Relaxed structures from a DFT study of As on Si's site at the Frank partial of interstitial type in Si (Fd-3m)

They can include metastable forms and reference structures, such as a clean host or a free molecule. Learned potentials proposed many of the starting structures, and made any amorphous part.

The defect in the dipole's cell (AsSi623, charge +1), relaxed in r2SCAN:
624
Lattice="20.0514 -20.3168 -0.0005 20.2121 20.3168 -0.0013 0 0 15.3992" pbc="T T T"
Si 25.359 -12.39 0.02
Si 18.647 -9.758 0.018
Si 14.114 -9.166 0.004
Si 20.896 -9.009 0.039
Si 14.132 -6.773 0.042
Si 25.558 6.787 0.041
Si 18.796 9.02 0.038
Si 25.577 9.179 0.002
Si 21.045 9.769 0.017
Si 14.336 12.401 0.017
Si 25.372 -10.046 0.058
Si 27.656 -9.517 0.102
Si 27.651 -7.134 0.118
Si 20.919 -6.658 0.079
Si 29.916 -6.556 0.129
Si 23.198 -5.969 0.1
Si 16.366 -5.899 0.067
Si 23.24 -3.593 0.14
Si 16.379 -3.519 0.118
Si 11.798 -2.813 0.12
Si 18.657 -2.738 0.128
Si 21.032 2.75 0.128
Si 27.89 2.828 0.119
Si 23.309 3.532 0.117
Si 16.448 3.605 0.14
Si 23.324 5.912 0.066
Si 16.492 5.981 0.099
Si 9.776 6.563 0.132
Si 18.77 6.669 0.078
Si 12.039 7.144 0.119
Si 12.036 9.527 0.102
Si 14.32 10.057 0.058
Si 29.929 -4.157 0.174
Si 25.526 -2.884 0.166
Si 18.707 -0.366 0.192
Si 20.982 0.378 0.192
Si 14.163 2.895 0.167
Si 9.758 4.166 0.176
Si 25.515 -0.462 0.278
Si 14.173 0.473 0.279
Si 11.913 -0.296 0.425
Si 27.775 0.309 0.423
Si 8.302 -1.34 1.472
Si 31.373 1.356 1.476
Si 6.014 -1.136 1.597
Si 33.659 1.209 1.598
Si 19.756 -19.145 1.749
Si 35.906 -1.957 1.737
As 33.75 -1.102 1.655
Si 5.956 1.125 1.655
Si 3.848 1.958 1.738
Si 37.824 1.986 1.731
Si 22.095 18.347 1.731
Si 19.949 19.161 1.748
Si 17.566 -15.99 1.836
Si 6.387 -4.769 1.84
Si 8.504 -3.636 1.839
Si 31.186 3.66 1.841
Si 33.306 4.785 1.839
Si 22.134 16.006 1.834
Si 24.12 -16.059 1.869
Si 19.761 -15.2 1.854
Si 13.079 -13.204 1.867
Si 26.443 -13.249 1.944
Si 19.755 -12.869 1.897
Si 15.264 -12.231 1.888
Si 21.99 -12.142 1.919
Si 15.271 -9.874 1.925
Si 10.806 -9.576 1.891
Si 17.5 -9.018 1.947
Si 10.854 -7.197 1.887
Si 33.333 -4.73 1.89
Si 35.629 -4.255 1.865
Si 6.364 4.742 1.897
Si 28.835 7.211 1.887
Si 22.193 9.03 1.945
Si 28.884 9.591 1.89
Si 24.42 9.887 1.924
Si 17.707 12.152 1.918
Si 24.431 12.244 1.886
Si 19.941 12.88 1.896
Si 26.614 13.221 1.865
Si 13.252 13.257 1.943
Si 19.941 15.211 1.852
Si 28.739 -10.436 2.031
Si 22.009 -9.806 1.961
Si 24.285 -9.18 1.985
Si 30.998 -7.487 2.04
Si 24.305 -6.816 2.021
Si 17.516 -6.656 1.988
Si 26.585 -6.198 2.047
Si 12.975 -6.033 1.971
Si 19.778 -5.881 2.007
Si 12.965 -3.596 2.035
Si 19.809 -3.518 2.049
Si 15.225 -2.736 2.05
Si 24.463 2.75 2.049
Si 19.879 3.53 2.049
Si 26.722 3.61 2.034
Si 19.912 5.893 2.007
Si 26.714 6.047 1.97
Si 13.105 6.209 2.047
Si 22.174 6.669 1.987
Si 15.385 6.827 2.021
Si 8.695 7.5 2.041
Si 15.408 9.191 1.985
Si 17.683 9.817 1.96
Si 10.955 10.448 2.031
Si 26.619 -3.79 2.082
Si 28.898 -3.146 2.135
Si 22.097 -2.787 2.067
Si 22.121 -0.41 2.124
Si 17.567 0.422 2.124
Si 17.592 2.799 2.067
Si 10.791 3.157 2.136
Si 13.069 3.801 2.083
Si 15.302 -0.341 2.177
Si 24.387 0.354 2.176
Si 28.807 -0.708 2.424
Si 10.877 0.719 2.424
Si 8.827 -0.07 3.335
Si 30.853 0.094 3.343
Si 5.038 -1.928 3.544
Si 32.507 -1.584 3.613
Si 2.884 -1.158 3.646
Si 36.821 1.179 3.644
Si 7.156 1.596 3.575
Si 34.664 1.939 3.56
Si 20.765 -18.34 3.68
Si 36.852 -1.132 3.679
Si 2.85 1.155 3.663
Si 18.936 18.349 3.672
Si 20.835 -15.998 3.775
Si 23.051 -15.26 3.797
Si 16.468 -15.228 3.767
Si 16.43 -12.905 3.809
Si 23.08 -12.946 3.841
Si 18.643 -12.099 3.826
Si 11.953 -10.233 3.817
Si 9.706 -6.543 3.803
Si 5.184 -4.217 3.755
Si 9.727 -4.152 3.787
Si 32.248 -3.88 3.811
Si 7.446 3.882 3.819
Si 29.959 4.166 3.79
Si 34.51 4.232 3.753
Si 29.984 6.558 3.801
Si 32.12 7.718 3.796
Si 27.738 10.247 3.816
Si 21.052 12.109 3.825
Si 27.784 12.612 3.795
Si 23.264 12.918 3.807
Si 16.615 12.956 3.838
Si 23.228 15.239 3.765
Si 16.649 15.271 3.798
Si 18.865 16.008 3.772
Si 25.359 -12.389 3.87
Si 25.372 -10.045 3.908
Si 18.647 -9.758 3.868
Si 14.114 -9.166 3.853
Si 20.896 -9.009 3.889
Si 14.132 -6.773 3.892
Si 20.919 -6.658 3.929
Si 23.198 -5.969 3.95
Si 16.366 -5.899 3.917
Si 23.324 5.912 3.916
Si 16.492 5.981 3.949
Si 18.771 6.669 3.928
Si 25.558 6.787 3.892
Si 18.796 9.02 3.888
Si 25.577 9.179 3.852
Si 21.045 9.769 3.867
Si 14.32 10.057 3.907
Si 14.336 12.401 3.87
Si 27.657 -9.515 3.952
Si 27.652 -7.132 3.968
Si 29.918 -6.552 3.982
Si 29.931 -4.152 4.026
Si 23.239 -3.593 3.989
Si 16.379 -3.519 3.968
Si 25.526 -2.884 4.017
Si 11.798 -2.813 3.97
Si 18.657 -2.738 3.978
Si 18.707 -0.366 4.041
Si 20.982 0.378 4.041
Si 21.032 2.75 3.978
Si 27.889 2.828 3.97
Si 14.162 2.895 4.017
Si 23.309 3.532 3.967
Si 16.448 3.605 3.99
Si 9.758 4.166 4.026
Si 9.776 6.564 3.981
Si 12.039 7.144 3.969
Si 12.036 9.527 3.952
Si 25.514 -0.462 4.128
Si 14.173 0.473 4.129
Si 11.913 -0.295 4.275
Si 27.772 0.31 4.277
Si 8.302 -1.34 5.322
Si 31.389 1.357 5.334
Si 6.014 -1.136 5.447
Si 33.75 -1.104 5.518
Si 5.956 1.125 5.505
Si 33.674 1.155 5.457
Si 19.751 -19.146 5.598
Si 35.851 -1.954 5.594
Si 3.847 1.957 5.588
Si 37.818 1.985 5.586
Si 22.088 18.348 5.578
Si 19.94 19.159 5.597
Si 24.12 -16.06 5.719
Si 17.563 -15.991 5.687
Si 19.759 -15.201 5.704
Si 13.08 -13.208 5.717
Si 19.755 -12.87 5.747
Si 15.263 -12.231 5.738
Si 10.807 -9.577 5.741
Si 10.854 -7.197 5.737
Si 6.387 -4.769 5.69
Si 33.332 -4.73 5.746
Si 35.627 -4.252 5.719
Si 8.504 -3.636 5.689
Si 31.186 3.655 5.69
Si 6.364 4.741 5.747
Si 33.307 4.782 5.69
Si 28.835 7.21 5.737
Si 28.885 9.59 5.74
Si 24.431 12.244 5.736
Si 19.94 12.882 5.745
Si 26.613 13.221 5.715
Si 19.939 15.213 5.703
Si 22.133 16.006 5.683
Si 26.442 -13.25 5.794
Si 21.989 -12.142 5.769
Si 15.271 -9.873 5.775
Si 22.009 -9.807 5.811
Si 24.285 -9.18 5.835
Si 17.5 -9.018 5.796
Si 17.516 -6.656 5.838
Si 12.976 -6.033 5.821
Si 26.714 6.047 5.82
Si 22.174 6.669 5.837
Si 22.193 9.03 5.795
Si 15.408 9.191 5.834
Si 17.683 9.818 5.809
Si 24.421 9.887 5.774
Si 17.706 12.154 5.768
Si 13.249 13.259 5.793
Si 28.738 -10.437 5.88
Si 30.998 -7.49 5.891
Si 24.304 -6.817 5.871
Si 26.585 -6.199 5.897
Si 19.778 -5.881 5.857
Si 26.619 -3.791 5.932
Si 12.965 -3.596 5.885
Si 19.809 -3.518 5.899
Si 22.097 -2.786 5.917
Si 15.225 -2.737 5.9
Si 24.463 2.749 5.899
Si 17.592 2.799 5.917
Si 19.879 3.53 5.899
Si 26.722 3.61 5.886
Si 13.069 3.801 5.933
Si 19.912 5.893 5.857
Si 13.105 6.209 5.897
Si 15.385 6.828 5.871
Si 8.694 7.499 5.891
Si 10.953 10.446 5.881
Si 28.897 -3.145 5.987
Si 22.121 -0.41 5.974
Si 15.302 -0.341 6.027
Si 17.568 0.422 5.974
Si 24.387 0.354 6.027
Si 10.791 3.157 5.986
Si 28.809 -0.707 6.275
Si 10.877 0.719 6.274
Si 8.827 -0.07 7.185
Si 30.857 0.082 7.191
Si 5.035 -1.928 7.393
Si 32.526 -1.586 7.425
Si 7.155 1.596 7.425
Si 34.658 1.945 7.4
Si 20.762 -18.341 7.529
Si 2.881 -1.159 7.495
Si 36.848 -1.141 7.516
Si 2.847 1.155 7.512
Si 36.811 1.171 7.497
Si 18.933 18.352 7.528
Si 20.833 -15.999 7.624
Si 23.05 -15.261 7.646
Si 16.467 -15.225 7.617
Si 5.183 -4.217 7.605
Si 9.727 -4.152 7.637
Si 29.961 4.166 7.639
Si 34.511 4.234 7.606
Si 32.12 7.718 7.645
Si 27.784 12.611 7.645
Si 23.227 15.24 7.614
Si 16.647 15.269 7.647
Si 18.862 16.01 7.623
Si 16.431 -12.904 7.659
Si 23.078 -12.947 7.691
Si 25.358 -12.39 7.72
Si 18.644 -12.097 7.676
Si 11.954 -10.234 7.666
Si 18.648 -9.757 7.718
Si 14.114 -9.166 7.703
Si 20.896 -9.008 7.739
Si 14.132 -6.773 7.742
Si 9.706 -6.543 7.652
Si 32.243 -3.873 7.665
Si 7.445 3.882 7.669
Si 29.985 6.557 7.652
Si 25.558 6.787 7.742
Si 18.796 9.02 7.738
Si 25.578 9.179 7.702
Si 21.044 9.769 7.717
Si 27.738 10.247 7.666
Si 21.051 12.11 7.674
Si 14.335 12.401 7.719
Si 23.263 12.918 7.656
Si 16.614 12.956 7.69
Si 25.371 -10.047 7.758
Si 27.655 -9.518 7.802
Si 27.65 -7.136 7.818
Si 20.919 -6.658 7.778
Si 29.914 -6.555 7.831
Si 23.198 -5.969 7.799
Si 16.366 -5.899 7.767
Si 23.24 -3.593 7.839
Si 16.379 -3.519 7.817
Si 11.798 -2.814 7.82
Si 18.657 -2.738 7.828
Si 21.032 2.751 7.828
Si 27.891 2.827 7.819
Si 23.31 3.532 7.817
Si 16.448 3.605 7.839
Si 23.324 5.912 7.766
Si 16.492 5.981 7.799
Si 9.775 6.563 7.831
Si 18.77 6.669 7.778
Si 12.039 7.144 7.819
Si 12.035 9.526 7.802
Si 14.319 10.057 7.757
Si 29.931 -4.158 7.875
Si 25.526 -2.884 7.866
Si 18.707 -0.366 7.891
Si 20.983 0.378 7.891
Si 14.163 2.895 7.867
Si 9.757 4.165 7.876
Si 25.515 -0.462 7.979
Si 14.173 0.473 7.979
Si 11.913 -0.296 8.124
Si 27.774 0.309 8.126
Si 8.299 -1.34 9.171
Si 31.387 1.355 9.176
Si 6.011 -1.136 9.296
Si 33.673 1.148 9.297
Si 19.75 -19.147 9.449
Si 35.844 -1.948 9.437
Si 33.736 -1.113 9.353
Si 5.954 1.125 9.355
Si 3.845 1.957 9.438
Si 37.817 1.982 9.431
Si 22.091 18.348 9.43
Si 19.945 19.159 9.447
Si 17.563 -15.993 9.535
Si 6.386 -4.769 9.539
Si 8.504 -3.636 9.539
Si 31.187 3.652 9.54
Si 33.305 4.784 9.539
Si 22.132 16.007 9.533
Si 24.119 -16.06 9.568
Si 19.758 -15.202 9.553
Si 26.441 -13.25 9.644
Si 13.079 -13.207 9.567
Si 19.754 -12.87 9.597
Si 15.263 -12.231 9.587
Si 21.989 -12.142 9.619
Si 15.271 -9.873 9.625
Si 10.807 -9.578 9.591
Si 17.5 -9.018 9.646
Si 10.855 -7.198 9.587
Si 33.33 -4.733 9.591
Si 35.625 -4.248 9.566
Si 6.363 4.741 9.597
Si 28.836 7.21 9.587
Si 22.192 9.031 9.645
Si 28.885 9.589 9.59
Si 24.42 9.887 9.624
Si 17.706 12.152 9.617
Si 24.431 12.244 9.585
Si 19.94 12.882 9.595
Si 26.613 13.221 9.565
Si 13.249 13.258 9.642
Si 19.939 15.213 9.551
Si 28.737 -10.438 9.73
Si 22.009 -9.807 9.661
Si 24.284 -9.181 9.685
Si 30.997 -7.492 9.739
Si 24.304 -6.817 9.721
Si 17.516 -6.656 9.688
Si 26.584 -6.2 9.746
Si 12.976 -6.033 9.67
Si 19.778 -5.881 9.707
Si 12.966 -3.596 9.735
Si 19.81 -3.517 9.749
Si 15.225 -2.737 9.749
Si 24.464 2.749 9.749
Si 19.879 3.53 9.748
Si 26.723 3.609 9.734
Si 19.912 5.894 9.706
Si 26.715 6.047 9.67
Si 13.105 6.209 9.747
Si 22.174 6.669 9.687
Si 15.385 6.828 9.721
Si 8.693 7.498 9.741
Si 15.407 9.191 9.684
Si 17.683 9.817 9.66
Si 10.952 10.445 9.73
Si 26.619 -3.792 9.781
Si 28.897 -3.148 9.834
Si 22.098 -2.786 9.767
Si 22.122 -0.41 9.824
Si 17.568 0.422 9.824
Si 17.592 2.799 9.767
Si 10.791 3.157 9.835
Si 13.069 3.801 9.782
Si 15.302 -0.341 9.876
Si 24.388 0.354 9.877
Si 28.81 -0.71 10.123
Si 10.877 0.718 10.124
Si 8.826 -0.07 11.033
Si 30.859 0.081 11.035
Si 5.036 -1.928 11.244
Si 34.657 1.943 11.239
Si 32.527 -1.588 11.272
Si 2.881 -1.159 11.347
Si 36.81 1.171 11.344
Si 7.155 1.596 11.274
Si 20.762 -18.342 11.378
Si 36.849 -1.141 11.356
Si 2.847 1.155 11.363
Si 18.933 18.352 11.376
Si 20.833 -15.999 11.474
Si 23.05 -15.261 11.496
Si 16.467 -15.226 11.465
Si 16.43 -12.904 11.508
Si 23.078 -12.947 11.541
Si 18.644 -12.098 11.526
Si 11.954 -10.235 11.518
Si 9.706 -6.543 11.502
Si 5.183 -4.217 11.455
Si 9.727 -4.152 11.487
Si 32.243 -3.875 11.511
Si 7.445 3.882 11.518
Si 29.962 4.166 11.486
Si 34.511 4.232 11.454
Si 29.985 6.557 11.502
Si 32.121 7.717 11.496
Si 27.738 10.246 11.516
Si 21.051 12.11 11.524
Si 27.784 12.611 11.494
Si 23.263 12.918 11.506
Si 16.614 12.956 11.539
Si 23.228 15.24 11.464
Si 16.647 15.269 11.491
Si 18.862 16.01 11.471
Si 25.358 -12.391 11.57
Si 25.371 -10.047 11.608
Si 18.648 -9.757 11.568
Si 14.114 -9.166 11.553
Si 20.896 -9.008 11.588
Si 14.132 -6.773 11.592
Si 20.919 -6.658 11.628
Si 23.198 -5.969 11.649
Si 16.366 -5.899 11.617
Si 23.324 5.912 11.616
Si 16.492 5.981 11.649
Si 18.77 6.669 11.628
Si 25.558 6.787 11.591
Si 18.796 9.02 11.588
Si 25.578 9.179 11.552
Si 21.044 9.769 11.567
Si 14.319 10.057 11.607
Si 14.335 12.401 11.567
Si 27.655 -9.518 11.651
Si 27.65 -7.136 11.667
Si 29.914 -6.556 11.679
Si 29.931 -4.16 11.722
Si 23.24 -3.593 11.689
Si 16.38 -3.519 11.667
Si 25.526 -2.884 11.715
Si 11.798 -2.814 11.669
Si 18.657 -2.738 11.678
Si 18.707 -0.366 11.741
Si 20.982 0.378 11.741
Si 21.032 2.751 11.677
Si 27.892 2.827 11.669
Si 14.163 2.895 11.717
Si 23.31 3.532 11.667
Si 16.448 3.605 11.689
Si 9.757 4.165 11.726
Si 9.775 6.563 11.681
Si 12.039 7.144 11.668
Si 12.035 9.526 11.651
Si 25.516 -0.463 11.829
Si 14.173 0.473 11.829
Si 11.913 -0.296 11.974
Si 27.776 0.308 11.974
Si 8.302 -1.34 13.021
Si 31.387 1.357 13.019
Si 6.014 -1.136 13.146
Si 33.672 1.152 13.138
Si 33.752 -1.107 13.189
Si 5.956 1.125 13.204
Si 19.751 -19.146 13.299
Si 35.853 -1.955 13.279
Si 3.847 1.957 13.287
Si 37.817 1.984 13.276
Si 22.088 18.348 13.282
Si 19.941 19.159 13.297
Si 24.12 -16.06 13.418
Si 17.563 -15.992 13.384
Si 19.758 -15.201 13.403
Si 13.081 -13.209 13.418
Si 19.754 -12.87 13.447
Si 15.263 -12.231 13.437
Si 10.807 -9.577 13.441
Si 10.854 -7.197 13.437
Si 6.387 -4.769 13.389
Si 33.331 -4.732 13.437
Si 35.627 -4.253 13.413
Si 8.504 -3.636 13.388
Si 31.187 3.654 13.388
Si 6.364 4.741 13.447
Si 33.307 4.781 13.389
Si 28.836 7.21 13.436
Si 28.885 9.589 13.44
Si 24.431 12.244 13.435
Si 19.94 12.881 13.445
Si 26.614 13.221 13.415
Si 19.94 15.212 13.399
Si 22.133 16.006 13.383
Si 26.442 -13.25 13.494
Si 21.989 -12.142 13.469
Si 15.271 -9.874 13.475
Si 22.009 -9.807 13.51
Si 24.284 -9.18 13.535
Si 17.5 -9.018 13.496
Si 17.516 -6.656 13.538
Si 12.975 -6.033 13.52
Si 26.715 6.047 13.519
Si 22.174 6.669 13.537
Si 22.193 9.03 13.495
Si 15.407 9.192 13.534
Si 17.683 9.818 13.51
Si 24.421 9.887 13.473
Si 17.706 12.154 13.466
Si 13.248 13.258 13.492
Si 28.738 -10.438 13.58
Si 30.997 -7.492 13.588
Si 24.304 -6.817 13.57
Si 26.585 -6.199 13.595
Si 19.778 -5.881 13.557
Si 26.618 -3.792 13.631
Si 12.965 -3.596 13.584
Si 19.809 -3.518 13.598
Si 22.097 -2.786 13.617
Si 15.225 -2.737 13.599
Si 24.463 2.749 13.599
Si 17.592 2.799 13.617
Si 19.879 3.53 13.598
Si 26.723 3.61 13.583
Si 13.069 3.801 13.632
Si 19.912 5.893 13.556
Si 13.105 6.209 13.596
Si 15.385 6.828 13.571
Si 8.693 7.499 13.591
Si 10.953 10.445 13.58
Si 28.898 -3.151 13.682
Si 22.121 -0.41 13.674
Si 15.302 -0.341 13.726
Si 17.567 0.422 13.673
Si 24.387 0.354 13.725
Si 10.791 3.157 13.685
Si 28.811 -0.714 13.974
Si 10.877 0.719 13.973
Si 8.827 -0.07 14.883
Si 30.857 0.094 14.886
Si 5.039 -1.928 15.093
Si 32.513 -1.598 15.085
Si 7.156 1.596 15.124
Si 34.663 1.935 15.08
Si 20.765 -18.34 15.227
Si 2.885 -1.158 15.195
Si 36.853 -1.133 15.193
Si 2.85 1.155 15.212
Si 36.82 1.178 15.196
Si 18.937 18.35 15.231
Si 20.835 -15.998 15.323
Si 23.051 -15.26 15.346
Si 16.468 -15.229 15.316
Si 5.184 -4.217 15.305
Si 9.727 -4.152 15.337
Si 29.961 4.165 15.335
Si 34.51 4.227 15.307
Si 32.12 7.719 15.344
Si 27.784 12.612 15.344
Si 23.228 15.239 15.314
Si 16.651 15.269 15.339
Si 18.866 16.007 15.321
Si 16.429 -12.907 15.358
Si 23.079 -12.946 15.391
Si 18.643 -12.099 15.376
Si 11.953 -10.233 15.367
Si 9.706 -6.543 15.352
Si 32.244 -3.884 15.365
Si 7.446 3.882 15.368
Si 29.984 6.557 15.352
Si 27.738 10.247 15.365
Si 21.052 12.109 15.374
Si 23.264 12.918 15.356
Si 16.615 12.955 15.39
